Relaxed structures from a DFT study of Cu on Ir's site at the 1/2⟨110⟩ edge dislocation in Ir (Fm-3m)

They can include metastable forms and reference structures, such as a clean host or a free molecule. Learned potentials proposed many of the starting structures, and made any amorphous part.

The defect in the dipole's cell (CuIr743), relaxed in PBEsol with the first 504 atoms held:
744
Lattice="42.242 0 0 0.0701 26.5451 2.3458 0 0 9.383" pbc="T T T"
Ir 19.674 1.133 0.743
Ir 2.668 1.22 0.73
Ir 16.853 1.278 0.72
Ir 5.489 1.352 0.706
Ir 8.315 1.439 0.677
Ir 11.181 1.449 0.669
Ir 14.026 1.4 0.69
Ir 28.224 7.383 0.734
Ir 30.926 7.353 0.733
Ir 33.63 7.372 0.733
Ir 36.332 7.435 0.734
Ir 25.526 7.457 0.736
Ir 39.026 7.532 0.736
Ir 22.84 7.565 0.741
Ir 41.702 7.654 0.747
Ir 33.708 0.748 0.805
Ir 36.507 0.834 0.788
Ir 39.303 0.955 0.769
Ir 42.103 1.085 0.75
Ir 20.177 7.7 0.76
Ir 2.107 7.796 0.775
Ir 17.555 7.863 0.803
Ir 4.707 7.96 0.83
Ir 7.276 8.044 0.896
Ir 9.841 8.022 0.949
Ir 12.414 8.031 0.931
Ir 14.977 8.009 0.867
Ir 6.8 3.602 1.431
Ir 9.733 3.622 1.377
Ir 12.665 3.618 1.392
Ir 26.747 3.003 1.547
Ir 23.969 3.109 1.533
Ir 37.836 3.08 1.538
Ir 21.181 3.238 1.515
Ir 40.616 3.198 1.523
Ir 1.162 3.329 1.503
Ir 18.383 3.382 1.49
Ir 3.962 3.468 1.474
Ir 15.565 3.534 1.456
Ir 34.949 9.616 1.505
Ir 37.622 9.698 1.511
Ir 40.283 9.813 1.522
Ir 0.686 9.95 1.541
Ir 40.096 16.521 1.542
Ir 29.52 2.937 1.554
Ir 32.292 2.931 1.555
Ir 35.063 2.984 1.55
Ir 18.97 10.005 1.554
Ir 3.313 10.1 1.57
Ir 5.931 10.223 1.606
Ir 13.737 10.248 1.623
Ir 16.351 10.158 1.589
Ir 8.541 10.271 1.633
Ir 11.137 10.272 1.638
Ir 0.492 16.664 1.564
Ir 3.149 16.787 1.577
Ir 5.818 16.881 1.584
Ir 8.494 16.936 1.588
Ir 11.169 16.945 1.59
Ir 13.844 16.908 1.586
Ir 8.284 5.759 2.011
Ir 11.192 5.761 1.983
Ir 14.15 5.728 2.069
Ir 17.116 5.632 2.23
Ir 5.264 5.703 2.182
Ir 30.916 5.138 2.314
Ir 25.435 5.249 2.306
Ir 28.178 5.171 2.312
Ir 33.652 5.159 2.313
Ir 36.393 5.227 2.308
Ir 39.138 5.327 2.3
Ir 22.684 5.359 2.296
Ir 41.892 5.447 2.288
Ir 19.923 5.49 2.277
Ir 2.424 5.579 2.26
Ir 36.253 11.873 2.282
Ir 38.904 11.98 2.296
Ir 41.544 12.115 2.315
Ir 1.937 12.261 2.339
Ir 38.68 18.671 2.3
Ir 41.312 18.822 2.337
Ir 40.864 25.39 2.347
Ir 1.424 25.523 2.329
Ir 4.221 25.648 2.309
Ir 18.241 25.573 2.321
Ir 7.017 25.749 2.291
Ir 15.44 25.696 2.301
Ir 9.823 25.798 2.282
Ir 12.638 25.779 2.285
Ir 17.726 12.317 2.352
Ir 4.569 12.395 2.368
Ir 15.094 12.433 2.383
Ir 7.204 12.476 2.398
Ir 9.835 12.503 2.415
Ir 12.462 12.49 2.409
Ir 1.739 18.95 2.353
Ir 4.428 19.056 2.357
Ir 7.128 19.131 2.358
Ir 15.235 19.091 2.356
Ir 9.832 19.166 2.358
Ir 12.534 19.152 2.358
Ir 38.052 25.254 2.368
Ir 6.901 1.404 3.036
Ir 12.611 1.437 3.022
Ir 9.741 1.451 3.015
Ir 35.109 0.785 3.143
Ir 37.904 0.892 3.124
Ir 40.702 1.019 3.105
Ir 21.08 1.062 3.099
Ir 1.263 1.153 3.086
Ir 18.266 1.205 3.077
Ir 4.078 1.289 3.065
Ir 15.44 1.345 3.052
Ir 26.874 7.415 3.08
Ir 29.575 7.362 3.079
Ir 32.278 7.357 3.079
Ir 34.981 7.399 3.079
Ir 24.181 7.507 3.083
Ir 37.68 7.48 3.08
Ir 21.505 7.63 3.094
Ir 40.367 7.59 3.086
Ir 0.788 7.722 3.104
Ir 18.86 7.777 3.123
Ir 3.413 7.877 3.145
Ir 37.529 14.145 3.074
Ir 40.161 14.284 3.102
Ir 0.554 14.429 3.126
Ir 3.196 14.561 3.144
Ir 16.465 14.604 3.149
Ir 0.226 21.094 3.146
Ir 2.979 21.211 3.135
Ir 5.723 21.307 3.128
Ir 13.938 21.339 3.125
Ir 8.463 21.368 3.123
Ir 11.2 21.38 3.123
Ir 16.264 7.949 3.179
Ir 5.994 8.019 3.209
Ir 13.695 8.034 3.247
Ir 5.849 14.661 3.157
Ir 8.505 14.715 3.168
Ir 11.159 14.723 3.171
Ir 13.813 14.687 3.163
Ir 39.701 20.963 3.17
Ir 8.557 8.041 3.273
Ir 11.129 8.018 3.297
Ir 8.262 3.624 3.741
Ir 11.193 3.619 3.722
Ir 19.783 3.308 3.849
Ir 2.56 3.398 3.836
Ir 5.374 3.54 3.803
Ir 16.979 3.456 3.82
Ir 14.134 3.597 3.773
Ir 33.611 9.59 3.849
Ir 30.906 2.926 3.9
Ir 28.134 2.964 3.897
Ir 33.677 2.951 3.899
Ir 36.449 3.028 3.89
Ir 25.36 3.052 3.886
Ir 39.225 3.137 3.877
Ir 22.576 3.172 3.871
Ir 42.009 3.262 3.859
Ir 36.286 9.652 3.853
Ir 38.954 9.752 3.861
Ir 20.285 9.927 3.886
Ir 41.608 9.879 3.876
Ir 2.001 10.024 3.9
Ir 17.659 10.085 3.916
Ir 4.623 10.17 3.934
Ir 38.783 16.446 3.872
Ir 41.413 16.594 3.9
Ir 1.818 16.728 3.917
Ir 4.482 16.838 3.927
Ir 7.156 16.914 3.933
Ir 9.832 16.946 3.935
Ir 12.507 16.933 3.934
Ir 15.18 16.873 3.929
Ir 40.962 23.214 3.93
Ir 1.507 23.342 3.911
Ir 4.286 23.459 3.897
Ir 7.058 23.548 3.886
Ir 15.374 23.501 3.892
Ir 9.83 23.593 3.882
Ir 12.601 23.575 3.884
Ir 15.043 10.213 3.953
Ir 7.238 10.257 3.968
Ir 9.84 10.274 3.984
Ir 12.435 10.265 3.979
Ir 38.165 23.075 3.957
Ir 9.744 5.763 4.33
Ir 6.777 5.737 4.43
Ir 12.648 5.752 4.35
Ir 15.676 5.691 4.517
Ir 24.061 5.301 4.647
Ir 37.765 5.274 4.65
Ir 21.305 5.423 4.634
Ir 40.514 5.385 4.641
Ir 1.031 5.513 4.623
Ir 3.833 5.646 4.58
Ir 18.526 5.561 4.604
Ir 37.58 11.921 4.634
Ir 5.619 25.703 4.646
Ir 14.04 25.745 4.637
Ir 8.418 25.781 4.63
Ir 11.232 25.798 4.628
Ir 29.547 5.148 4.66
Ir 32.284 5.142 4.66
Ir 26.807 5.205 4.655
Ir 35.022 5.188 4.657
Ir 40.225 12.045 4.651
Ir 0.62 12.187 4.672
Ir 3.253 12.332 4.699
Ir 5.886 12.443 4.729
Ir 16.41 12.382 4.713
Ir 13.778 12.468 4.744
Ir 39.99 18.75 4.668
Ir 0.401 18.888 4.692
Ir 3.081 19.006 4.701
Ir 5.777 19.098 4.703
Ir 13.885 19.127 4.703
Ir 8.48 19.154 4.704
Ir 11.183 19.165 4.704
Ir 36.641 25.188 4.726
Ir 39.46 25.323 4.703
Ir 42.266 25.457 4.684
Ir 2.823 25.587 4.665
Ir 16.84 25.638 4.656
Ir 8.52 12.495 4.755
Ir 11.148 12.501 4.761
Ir 19.675 1.132 5.434
Ir 42.103 1.085 5.442
Ir 2.668 1.22 5.422
Ir 16.853 1.279 5.411
Ir 5.489 1.353 5.398
Ir 8.315 1.439 5.369
Ir 11.181 1.449 5.36
Ir 14.027 1.4 5.381
Ir 28.224 7.383 5.425
Ir 30.926 7.353 5.424
Ir 33.63 7.372 5.425
Ir 36.332 7.435 5.425
Ir 25.526 7.457 5.427
Ir 39.026 7.532 5.428
Ir 22.84 7.565 5.433
Ir 41.702 7.653 5.439
Ir 38.845 14.211 5.434
Ir 33.708 0.748 5.496
Ir 36.507 0.834 5.479
Ir 39.303 0.955 5.46
Ir 20.177 7.7 5.451
Ir 2.107 7.796 5.467
Ir 17.555 7.863 5.494
Ir 4.706 7.96 5.521
Ir 41.478 14.357 5.46
Ir 1.874 14.498 5.481
Ir 4.521 14.617 5.497
Ir 7.177 14.694 5.509
Ir 9.832 14.725 5.517
Ir 12.485 14.711 5.514
Ir 15.139 14.652 5.502
Ir 38.296 20.897 5.538
Ir 41.089 21.03 5.501
Ir 1.604 21.155 5.486
Ir 4.352 21.263 5.477
Ir 7.094 21.343 5.471
Ir 15.309 21.3 5.474
Ir 9.832 21.38 5.468
Ir 12.568 21.366 5.469
Ir 7.276 8.044 5.588
Ir 9.841 8.022 5.641
Ir 12.414 8.031 5.622
Ir 14.977 8.009 5.559
Ir 15.564 3.534 6.148
Ir 6.8 3.602 6.122
Ir 9.733 3.622 6.068
Ir 12.665 3.618 6.084
Ir 29.52 2.937 6.245
Ir 32.292 2.931 6.246
Ir 26.747 3.003 6.238
Ir 35.063 2.984 6.241
Ir 23.969 3.109 6.225
Ir 37.836 3.08 6.229
Ir 21.181 3.238 6.207
Ir 40.616 3.198 6.214
Ir 1.162 3.329 6.194
Ir 18.384 3.381 6.181
Ir 3.962 3.468 6.166
Ir 34.949 9.616 6.197
Ir 37.622 9.698 6.203
Ir 40.283 9.813 6.213
Ir 0.686 9.95 6.232
Ir 18.97 10.005 6.245
Ir 40.096 16.521 6.234
Ir 2.897 23.403 6.249
Ir 16.763 23.449 6.244
Ir 5.673 23.508 6.236
Ir 13.988 23.544 6.232
Ir 8.444 23.577 6.229
Ir 11.215 23.592 6.228
Ir 3.313 10.1 6.262
Ir 5.931 10.223 6.298
Ir 13.737 10.248 6.314
Ir 16.351 10.158 6.28
Ir 8.541 10.271 6.324
Ir 11.137 10.272 6.33
Ir 0.492 16.664 6.256
Ir 3.149 16.787 6.269
Ir 5.818 16.881 6.276
Ir 8.494 16.936 6.28
Ir 11.169 16.945 6.281
Ir 13.844 16.908 6.277
Ir 39.565 23.145 6.288
Ir 0.115 23.28 6.266
Ir 8.284 5.759 6.702
Ir 11.192 5.761 6.675
Ir 14.15 5.728 6.76
Ir 17.116 5.632 6.922
Ir 5.264 5.703 6.873
Ir 30.916 5.138 7.006
Ir 25.435 5.249 6.998
Ir 28.178 5.17 7.004
Ir 33.652 5.159 7.005
Ir 36.393 5.227 7
Ir 39.138 5.327 6.992
Ir 22.684 5.359 6.987
Ir 41.892 5.447 6.98
Ir 19.923 5.49 6.968
Ir 2.424 5.579 6.952
Ir 36.253 11.873 6.973
Ir 38.904 11.98 6.988
Ir 41.544 12.115 7.006
Ir 1.936 12.261 7.031
Ir 17.726 12.317 7.043
Ir 38.68 18.671 6.992
Ir 41.312 18.822 7.029
Ir 1.739 18.95 7.044
Ir 4.428 19.056 7.048
Ir 7.128 19.131 7.049
Ir 15.235 19.091 7.048
Ir 9.832 19.166 7.05
Ir 12.534 19.152 7.049
Ir 40.864 25.39 7.039
Ir 1.424 25.523 7.02
Ir 4.221 25.648 7.001
Ir 18.241 25.573 7.013
Ir 7.017 25.749 6.983
Ir 15.441 25.696 6.992
Ir 9.823 25.798 6.973
Ir 12.638 25.779 6.977
Ir 4.569 12.395 7.059
Ir 15.094 12.433 7.075
Ir 7.204 12.476 7.089
Ir 9.835 12.503 7.106
Ir 12.462 12.49 7.101
Ir 38.052 25.254 7.06
Ir 15.44 1.345 7.743
Ir 6.901 1.405 7.728
Ir 12.611 1.437 7.714
Ir 9.741 1.451 7.706
Ir 35.109 0.785 7.834
Ir 37.904 0.892 7.816
Ir 40.702 1.019 7.797
Ir 21.08 1.062 7.791
Ir 1.264 1.153 7.778
Ir 18.266 1.205 7.769
Ir 4.078 1.289 7.756
Ir 26.874 7.415 7.772
Ir 29.575 7.362 7.77
Ir 32.278 7.357 7.77
Ir 34.981 7.399 7.771
Ir 24.181 7.507 7.775
Ir 37.68 7.48 7.772
Ir 21.505 7.63 7.786
Ir 40.367 7.59 7.777
Ir 0.788 7.722 7.796
Ir 18.86 7.777 7.815
Ir 3.413 7.877 7.837
Ir 37.529 14.145 7.766
Ir 40.161 14.284 7.794
Ir 0.554 14.429 7.817
Ir 3.196 14.561 7.835
Ir 16.465 14.604 7.841
Ir 5.849 14.661 7.849
Ir 0.226 21.094 7.838
Ir 2.979 21.211 7.827
Ir 5.723 21.307 7.819
Ir 13.938 21.339 7.817
Ir 8.463 21.368 7.815
Ir 11.2 21.38 7.814
Ir 16.264 7.949 7.87
Ir 5.994 8.019 7.9
Ir 13.695 8.034 7.938
Ir 8.505 14.715 7.86
Ir 11.159 14.723 7.863
Ir 13.813 14.687 7.855
Ir 39.701 20.963 7.862
Ir 8.558 8.041 7.964
Ir 11.129 8.018 7.988
Ir 8.262 3.625 8.433
Ir 11.194 3.619 8.413
Ir 19.783 3.308 8.541
Ir 2.56 3.398 8.527
Ir 5.374 3.54 8.494
Ir 16.979 3.456 8.511
Ir 14.134 3.597 8.465
Ir 33.611 9.59 8.54
Ir 36.286 9.652 8.545
Ir 30.906 2.926 8.592
Ir 28.134 2.964 8.589
Ir 33.677 2.951 8.591
Ir 36.449 3.028 8.582
Ir 25.359 3.052 8.578
Ir 39.225 3.137 8.568
Ir 22.576 3.172 8.562
Ir 42.009 3.262 8.551
Ir 38.954 9.752 8.553
Ir 20.285 9.927 8.577
Ir 41.608 9.879 8.567
Ir 2.001 10.024 8.591
Ir 17.659 10.085 8.608
Ir 4.623 10.17 8.625
Ir 15.043 10.213 8.644
Ir 38.783 16.446 8.564
Ir 41.413 16.594 8.592
Ir 1.818 16.728 8.609
Ir 4.482 16.838 8.619
Ir 7.156 16.914 8.624
Ir 9.832 16.946 8.627
Ir 12.507 16.933 8.625
Ir 15.18 16.873 8.62
Ir 38.165 23.075 8.649
Ir 40.962 23.214 8.622
Ir 1.507 23.342 8.603
Ir 4.286 23.459 8.588
Ir 7.058 23.548 8.577
Ir 15.374 23.501 8.583
Ir 9.83 23.593 8.574
Ir 12.601 23.575 8.575
Ir 7.238 10.257 8.659
Ir 9.84 10.274 8.675
Ir 12.435 10.265 8.671
Ir 9.744 5.764 9.022
Ir 12.648 5.752 9.041
Ir 6.776 5.737 9.122
Ir 15.676 5.691 9.209
Ir 26.807 5.205 9.347
Ir 35.022 5.188 9.348
Ir 24.061 5.301 9.339
Ir 37.765 5.274 9.342
Ir 21.305 5.423 9.326
Ir 40.515 5.385 9.332
Ir 1.031 5.513 9.315
Ir 3.833 5.646 9.271
Ir 18.526 5.561 9.295
Ir 37.58 11.921 9.326
Ir 40.225 12.045 9.342
Ir 16.84 25.638 9.348
Ir 5.619 25.703 9.337
Ir 14.04 25.745 9.329
Ir 8.418 25.781 9.322
Ir 11.232 25.798 9.319
Ir 29.547 5.148 9.351
Ir 32.284 5.142 9.352
Ir 0.62 12.187 9.363
Ir 3.253 12.332 9.39
Ir 5.886 12.443 9.421
Ir 16.41 12.382 9.404
Ir 8.52 12.495 9.446
Ir 13.777 12.468 9.436
Ir 39.99 18.75 9.36
Ir 0.401 18.888 9.384
Ir 3.081 19.006 9.393
Ir 5.777 19.098 9.395
Ir 13.885 19.127 9.395
Ir 8.48 19.154 9.395
Ir 11.183 19.165 9.395
Ir 36.641 25.188 9.417
Ir 39.46 25.323 9.395
Ir 42.266 25.457 9.375
Ir 2.823 25.587 9.356
Ir 11.148 12.501 9.452
Ir 38.845 14.211 10.126
Ir 41.478 14.357 10.152
Ir 1.874 14.498 10.172
Ir 4.521 14.617 10.188
Ir 7.177 14.694 10.201
Ir 9.832 14.725 10.209
Ir 12.485 14.711 10.206
Ir 15.139 14.652 10.194
Ir 38.296 20.897 10.23
Ir 41.089 21.03 10.192
Ir 1.604 21.155 10.178
Ir 4.352 21.263 10.168
Ir 7.094 21.343 10.162
Ir 15.309 21.3 10.166
Ir 9.832 21.38 10.16
Ir 12.568 21.366 10.161
Ir 2.897 23.403 10.941
Ir 16.763 23.449 10.936
Ir 5.673 23.508 10.928
Ir 13.988 23.544 10.924
Ir 8.444 23.577 10.92
Ir 11.215 23.592 10.92
Ir 39.565 23.145 10.979
Ir 0.115 23.28 10.957
Ir 30.895 0.718 0.809
Ir 28.086 0.761 0.803
Ir 25.286 0.859 0.785
Ir 22.485 0.99 0.764
Ir 29.638 16.268 1.445
Ir 32.24 16.253 1.448
Ir 26.925 9.633 1.506
Ir 29.598 9.582 1.501
Ir 32.273 9.577 1.501
Ir 24.257 9.726 1.514
Ir 21.603 9.853 1.529
Ir 27.043 16.29 1.478
Ir 34.85 16.274 1.471
Ir 24.439 16.408 1.512
Ir 37.469 16.374 1.507
Ir 21.815 16.568 1.548
Ir 19.174 16.711 1.569
Ir 16.515 16.828 1.579
Ir 28.357 18.504 2.136
Ir 30.938 18.513 2.121
Ir 33.52 18.475 2.167
Ir 36.088 18.518 2.236
Ir 28.289 11.821 2.269
Ir 30.942 11.797 2.262
Ir 33.596 11.812 2.269
Ir 25.634 11.893 2.284
Ir 22.989 12.015 2.301
Ir 20.355 12.164 2.324
Ir 25.803 18.515 2.284
Ir 23.237 18.714 2.318
Ir 20.6 18.867 2.347
Ir 21.052 25.433 2.341
Ir 17.928 18.994 2.354
Ir 29.524 25.075 2.416
Ir 32.399 25.073 2.419
Ir 35.23 25.132 2.394
Ir 26.693 25.151 2.393
Ir 23.876 25.278 2.36
Ir 29.632 14.029 3.021
Ir 32.259 14.023 3.021
Ir 27.002 14.07 3.047
Ir 34.892 14.055 3.042
Ir 26.686 0.803 3.141
Ir 23.886 0.922 3.12
Ir 24.371 14.175 3.08
Ir 21.742 14.329 3.111
Ir 19.109 14.479 3.133
Ir 19.437 21.14 3.145
Ir 16.684 21.254 3.133
Ir 29.49 0.733 3.154
Ir 32.305 0.726 3.154
Ir 36.88 20.834 3.23
Ir 25.037 20.858 3.231
Ir 22.205 21.003 3.167
Ir 28.008 20.777 3.39
Ir 30.96 20.762 3.446
Ir 33.871 20.767 3.402
Ir 28.261 9.602 3.849
Ir 30.935 9.575 3.846
Ir 25.742 16.33 3.849
Ir 28.352 16.267 3.807
Ir 30.948 16.252 3.791
Ir 33.547 16.254 3.802
Ir 36.162 16.313 3.834
Ir 25.59 9.675 3.856
Ir 22.928 9.787 3.867
Ir 23.125 16.484 3.881
Ir 20.496 16.641 3.907
Ir 17.846 16.773 3.921
Ir 20.947 23.257 3.927
Ir 18.156 23.39 3.907
Ir 29.486 22.899 4.045
Ir 35.337 22.936 3.993
Ir 26.577 22.958 3.993
Ir 23.746 23.108 3.954
Ir 32.419 22.898 4.055
Ir 29.659 18.503 4.468
Ir 32.24 18.498 4.476
Ir 34.805 18.481 4.545
Ir 29.616 11.804 4.61
Ir 32.269 11.799 4.611
Ir 34.924 11.837 4.621
Ir 24.31 11.95 4.638
Ir 26.961 11.861 4.618
Ir 27.101 18.491 4.552
Ir 24.539 18.62 4.636
Ir 37.38 18.587 4.616
Ir 21.671 12.087 4.658
Ir 19.041 12.242 4.683
Ir 21.923 18.793 4.68
Ir 19.267 18.933 4.696
Ir 16.584 19.046 4.702
Ir 25.281 25.213 4.722
Ir 22.459 25.36 4.697
Ir 19.645 25.504 4.677
Ir 28.108 25.1 4.756
Ir 30.959 25.069 4.767
Ir 33.818 25.091 4.755
Ir 28.319 14.043 5.379
Ir 30.946 14.022 5.363
Ir 33.575 14.032 5.375
Ir 25.685 14.114 5.413
Ir 36.211 14.092 5.404
Ir 23.056 14.253 5.441
Ir 30.899 0.721 5.501
Ir 28.087 0.762 5.494
Ir 25.288 0.859 5.476
Ir 22.486 0.99 5.455
Ir 20.426 14.407 5.469
Ir 17.788 14.546 5.488
Ir 23.609 20.931 5.539
Ir 20.82 21.075 5.501
Ir 18.06 21.2 5.485
Ir 26.518 20.81 5.657
Ir 35.398 20.793 5.657
Ir 29.506 20.765 5.774
Ir 32.395 20.757 5.791
Ir 29.653 16.253 6.146
Ir 32.246 16.251 6.141
Ir 26.925 9.634 6.197
Ir 29.599 9.583 6.193
Ir 32.272 9.579 6.193
Ir 24.256 9.727 6.206
Ir 21.604 9.855 6.221
Ir 27.05 16.296 6.175
Ir 34.853 16.274 6.162
Ir 24.438 16.409 6.215
Ir 37.471 16.373 6.199
Ir 21.817 16.568 6.245
Ir 19.175 16.711 6.261
Ir 16.515 16.828 6.272
Ir 25.16 23.027 6.317
Ir 36.758 23.005 6.318
Ir 22.349 23.184 6.285
Ir 19.55 23.326 6.262
Ir 28.029 22.909 6.375
Ir 30.954 22.904 6.404
Ir 33.891 22.898 6.373
Ir 28.391 18.486 6.826
Ir 30.95 18.512 6.805
Ir 33.524 18.478 6.856
Ir 36.09 18.519 6.928
Ir 28.288 11.821 6.96
Ir 30.938 11.806 6.957
Ir 33.595 11.814 6.961
Ir 25.636 11.89 6.975
Ir 22.992 12.025 6.995
Ir 20.356 12.165 7.016
Ir 25.846 18.538 6.953
Ir 23.253 18.715 7.006
Ir 20.604 18.867 7.034
Ir 17.931 18.994 7.046
Ir 21.051 25.433 7.033
Ir 29.527 25.08 7.11
Ir 32.397 25.071 7.109
Ir 35.23 25.132 7.086
Ir 26.692 25.15 7.083
Ir 23.871 25.284 7.056
Ir 29.63 14.035 7.717
Ir 32.259 14.025 7.714
Ir 27.001 14.073 7.74
Ir 34.892 14.057 7.734
Ir 29.49 0.733 7.845
Ir 32.306 0.727 7.846
Ir 26.687 0.805 7.832
Ir 23.887 0.921 7.811
Ir 24.371 14.175 7.771
Ir 21.742 14.331 7.803
Ir 19.11 14.48 7.824
Ir 19.44 21.139 7.837
Ir 16.685 21.254 7.824
Ir 25.041 20.849 7.921
Ir 36.88 20.834 7.922
Ir 22.209 21.003 7.861
Ir 28.054 20.772 8.095
Ir 30.93 20.757 8.141
Ir 33.876 20.768 8.093
Ir 28.261 9.602 8.54
Ir 30.936 9.575 8.537
Ir 25.59 9.674 8.547
Ir 25.746 16.321 8.539
Ir 28.34 16.274 8.498
Ir 30.942 16.261 8.484
Ir 33.545 16.256 8.494
Ir 36.159 16.316 8.527
Ir 22.928 9.787 8.557
Ir 23.134 16.494 8.574
Ir 20.499 16.642 8.598
Ir 17.848 16.774 8.613
Ir 23.753 23.106 8.647
Ir 20.95 23.256 8.618
Ir 18.156 23.39 8.598
Ir 26.586 22.944 8.682
Ir 29.501 22.912 8.749
Ir 32.41 22.893 8.743
Ir 35.34 22.936 8.685
Cu 27.109 18.515 9.232
Ir 29.623 18.513 9.171
Ir 32.219 18.496 9.169
Ir 34.792 18.482 9.236
Ir 29.615 11.803 9.302
Ir 32.268 11.8 9.303
Ir 34.924 11.838 9.312
Ir 24.31 11.948 9.33
Ir 26.961 11.856 9.313
Ir 21.67 12.086 9.35
Ir 24.587 18.626 9.332
Ir 37.378 18.589 9.308
Ir 19.04 12.242 9.375
Ir 21.948 18.796 9.37
Ir 19.284 18.934 9.388
Ir 16.586 19.047 9.393
Ir 28.103 25.105 9.443
Ir 33.816 25.089 9.445
Ir 25.284 25.212 9.412
Ir 22.458 25.359 9.39
Ir 19.646 25.503 9.369
Ir 30.962 25.072 9.461
Ir 28.317 14.044 10.07
Ir 30.943 14.024 10.055
Ir 33.573 14.035 10.067
Ir 25.686 14.116 10.101
Ir 36.21 14.093 10.095
Ir 23.056 14.251 10.132
Ir 20.427 14.407 10.16
Ir 17.789 14.547 10.179
Ir 23.619 20.929 10.231
Ir 20.822 21.073 10.192
Ir 18.059 21.198 10.175
Ir 26.466 20.776 10.319
Ir 35.393 20.793 10.351
Ir 29.498 20.762 10.478
Ir 32.401 20.756 10.476
Ir 25.173 23.021 11.009
Ir 36.757 23.004 11.01
Ir 22.347 23.182 10.976
Ir 19.551 23.325 10.954
Ir 28.009 22.905 11.053
Ir 30.962 22.9 11.1
Ir 33.889 22.899 11.062
